Relaxed structures: Fm-3m CeO2(111) on I4/mmm Bi2O2Se(101)

4 cells of CeO2(111) on 2 of Bi2O2Se(101), with [10-1] along [010]; the film is strained by +1.3% and −3.4% in the plane and +1.5% along its normal. The learned potential PET-MAD placed the film on the substrate, for up to three pairs of terminations. DFT then relaxed up to 6 Å on each side of the interface, with the rest of the substrate held and the rest of the film rigid, and the same atoms of each slab alone.

The strained slab of Fm-3m CeO2(111) alone (24 Ce and 48 O atoms), relaxed in r2SCAN+rVV10:
72
Lattice="3.8845 0 0 0 12.8263 0 0 0 30.72" pbc="T T F"
O 1.034 1.436 6.656
O 2.977 4.643 6.656
O 1.034 7.85 6.656
O 2.977 11.056 6.656
Ce 2.977 0.32 7.446
Ce 1.034 3.526 7.446
Ce 2.977 6.733 7.446
Ce 1.034 9.939 7.446
O 2.976 2.468 8.249
O 1.034 5.674 8.249
O 2.976 8.881 8.249
O 1.034 12.087 8.249
O 2.977 0.281 9.786
O 1.034 3.487 9.786
O 2.977 6.694 9.786
O 1.034 9.9 9.786
Ce 2.977 2.418 10.596
Ce 1.034 5.625 10.596
Ce 2.977 8.831 10.596
Ce 1.034 12.038 10.596
O 1.034 1.349 11.396
O 2.977 4.556 11.396
O 1.034 7.762 11.396
O 2.977 10.969 11.396
O 2.977 2.37 12.972
O 1.035 5.576 12.972
O 2.977 8.783 12.972
O 1.035 11.99 12.972
Ce 1.034 1.309 13.771
Ce 2.977 4.516 13.771
Ce 1.034 7.722 13.771
Ce 2.977 10.929 13.771
O 2.976 0.248 14.569
O 1.034 3.454 14.569
O 2.976 6.661 14.569
O 1.034 9.867 14.569
O 1.035 1.301 16.15
O 2.977 4.508 16.15
O 1.035 7.714 16.15
O 2.977 10.921 16.15
Ce 2.977 0.24 16.949
Ce 1.034 3.447 16.949
Ce 2.977 6.653 16.949
Ce 1.034 9.86 16.949
O 2.976 2.385 17.747
O 1.034 5.592 17.747
O 2.976 8.799 17.747
O 1.034 12.005 17.747
O 2.977 0.2 19.314
O 1.035 3.407 19.314
O 2.977 6.613 19.314
O 1.035 9.82 19.314
Ce 2.975 2.338 20.108
Ce 1.033 5.545 20.108
Ce 2.975 8.751 20.108
Ce 1.033 11.958 20.108
O 1.034 1.269 20.92
O 2.977 4.475 20.92
O 1.034 7.682 20.92
O 2.977 10.889 20.92
O 2.977 2.29 22.462
O 1.035 5.496 22.462
O 2.977 8.703 22.462
O 1.035 11.909 22.462
Ce 1.034 1.233 23.273
Ce 2.977 4.44 23.273
Ce 1.034 7.647 23.273
Ce 2.977 10.853 23.273
O 2.976 0.115 24.057
O 1.033 3.322 24.057
O 2.976 6.528 24.057
O 1.033 9.735 24.057
